Relaxed structures: P-3m1 SrMg2As2(0001) on Pmn21 Te2SO7(110)

6 cells of SrMg2As2(0001) on 2 of Te2SO7(110), with [11-20] along [001]; the film is strained by +4.5% and −1.9% in the plane and −0.5% along its normal. The learned potential PET-MAD placed the film on the substrate, for up to three pairs of terminations. DFT then relaxed up to 6 Å on each side of the interface, with the rest of the substrate held and the rest of the film rigid, and the same atoms of each slab alone.

The strained slab of P-3m1 SrMg2As2(0001) alone (36 As, 36 Mg and 18 Sr atoms), relaxed in r2SCAN+rVV10:
90
Lattice="4.5979 0 0 0 22.4411 0 0 0 33.6" pbc="T T F"
Mg 0.998 3.296 6.903
Mg 3.297 7.037 6.903
Mg 0.998 10.777 6.903
Mg 3.297 14.517 6.903
Mg 0.998 18.257 6.903
Mg 3.297 21.997 6.903
As 3.297 2.085 7.469
As 0.998 5.825 7.469
As 3.297 9.565 7.469
As 0.998 13.305 7.469
As 3.297 17.046 7.469
As 0.998 20.786 7.469
Sr 1.001 0.81 9.469
Sr 3.3 4.55 9.469
Sr 1.001 8.29 9.469
Sr 3.3 12.03 9.469
Sr 1.001 15.771 9.469
Sr 3.3 19.511 9.469
As 1.001 3.308 11.373
As 3.3 7.048 11.373
As 1.001 10.788 11.373
As 3.3 14.529 11.373
As 1.001 18.269 11.373
As 3.3 22.009 11.373
Mg 3.302 2.098 12.178
Mg 1.003 5.838 12.178
Mg 3.302 9.578 12.178
Mg 1.003 13.318 12.178
Mg 3.302 17.058 12.178
Mg 1.003 20.799 12.178
Mg 1.003 3.296 14.071
Mg 3.302 7.036 14.071
Mg 1.003 10.776 14.071
Mg 3.302 14.517 14.071
Mg 1.003 18.257 14.071
Mg 3.302 21.997 14.071
As 3.301 2.082 14.874
As 1.002 5.822 14.874
As 3.301 9.562 14.874
As 1.002 13.302 14.874
As 3.301 17.042 14.874
As 1.002 20.783 14.874
Sr 1.003 0.828 16.802
Sr 3.302 4.568 16.802
Sr 1.003 8.308 16.802
Sr 3.302 12.048 16.802
Sr 1.003 15.789 16.802
Sr 3.302 19.529 16.802
As 1.002 3.311 18.728
As 3.301 7.052 18.728
As 1.002 10.792 18.728
As 3.301 14.532 18.728
As 1.002 18.272 18.728
As 3.301 22.012 18.728
Mg 3.302 2.098 19.531
Mg 1.003 5.838 19.531
Mg 3.302 9.578 19.531
Mg 1.003 13.318 19.531
Mg 3.302 17.058 19.531
Mg 1.003 20.799 19.531
Mg 1.003 3.296 21.424
Mg 3.302 7.036 21.424
Mg 1.003 10.776 21.424
Mg 3.302 14.517 21.424
Mg 1.003 18.257 21.424
Mg 3.302 21.997 21.424
As 3.301 2.082 22.227
As 1.002 5.822 22.227
As 3.301 9.562 22.227
As 1.002 13.302 22.227
As 3.301 17.042 22.227
As 1.002 20.783 22.227
Sr 1.003 0.84 24.131
Sr 3.302 4.58 24.131
Sr 1.003 8.32 24.131
Sr 3.302 12.06 24.131
Sr 1.003 15.8 24.131
Sr 3.302 19.541 24.131
As 0.998 3.306 26.131
As 3.297 7.046 26.131
As 0.998 10.786 26.131
As 3.297 14.526 26.131
As 0.998 18.267 26.131
As 3.297 22.007 26.131
Mg 3.297 2.094 26.697
Mg 0.998 5.835 26.697
Mg 3.297 9.575 26.697
Mg 0.998 13.315 26.697
Mg 3.297 17.055 26.697
Mg 0.998 20.795 26.697
